Relaxed surfaces of Au2Ni26BGe30GaPt4 (Pm)

Miller indices refer to the conventional cell with roughly a = 10.8 Å, b = 7.0 Å, c = 11.8 Å, beta = 89.7°. A slab's termination, or an adsorbate's site, needn't be the most stable one. Unless it was free, the lattice is the bulk crystal's, which may come from another functional.

A (001) slab (2 Au, 1 B, 1 Ga, 30 Ge, 26 Ni and 4 Pt atoms), relaxed in r2SCAN with the first 27 atoms held:
64
Lattice="6.9717 0 0 0 10.7541 0 0 0 25.1638" pbc="T T F"
Ge 0 1.727 10.304
Ni 1.744 5.321 10.714
Ni 5.228 5.321 10.714
Ni 1.767 10.738 10.775
Ni 5.205 10.738 10.775
Ni 1.796 2.686 11.429
Ni 5.176 2.686 11.429
Ni 1.748 8.018 11.385
Ni 5.224 8.018 11.385
Ge 0 4.294 11.999
Ge 3.486 4.309 12.018
Ge 0 9.672 12.008
Ge 3.486 9.673 12.034
Ge 1.755 0.992 13.032
Ge 5.217 0.992 13.032
Ge 1.743 6.329 12.991
Ge 5.229 6.329 12.991
Ni 0 2.636 13.639
Ni 0 7.957 13.607
Ni 3.486 7.965 13.624
Ni 3.486 2.625 13.653
Ni 0 5.255 14.257
Ni 3.486 5.284 14.268
Ni 0 10.706 14.272
Ni 3.486 10.686 14.312
Ge 1.736 9.047 14.819
Ge 5.236 9.047 14.819
Ge 1.852 1.194 7.08
Ge 5.12 1.194 7.08
Ge 1.819 6.062 7.214
Ge 5.153 6.062 7.214
Au 0 7.907 7.872
Ni 0 2.547 7.971
Ni 3.486 7.673 7.952
Ni 3.486 2.614 8.052
Au 0 10.707 8.392
Ni 3.486 0.092 8.454
Ni 0 5.299 8.543
Ni 3.486 5.214 8.627
Ge 1.703 3.679 9.038
Ge 5.269 3.679 9.038
Ge 1.969 9.078 9.074
Ge 5.002 9.078 9.074
Ge 3.486 1.591 10.177
Ge 3.486 6.927 10.175
Ge 0 6.872 10.282
Ge 1.757 3.728 14.873
Ge 5.215 3.728 14.873
Ge 0 6.905 15.845
Ge 0 1.851 15.956
Ge 3.486 1.336 16.133
Ge 3.486 6.625 16.168
Ni 1.488 5.263 16.633
Ni 5.484 5.263 16.633
Pt 1.401 10.749 16.793
Pt 5.571 10.749 16.793
Ni 1.972 2.794 17.049
Ni 5 2.794 17.049
Pt 1.715 8.047 17.184
Pt 5.257 8.047 17.184
B 0 9.29 17.378
Ge 3.486 4.456 17.738
Ga 3.486 9.777 17.775
Ge 0 3.862 17.863
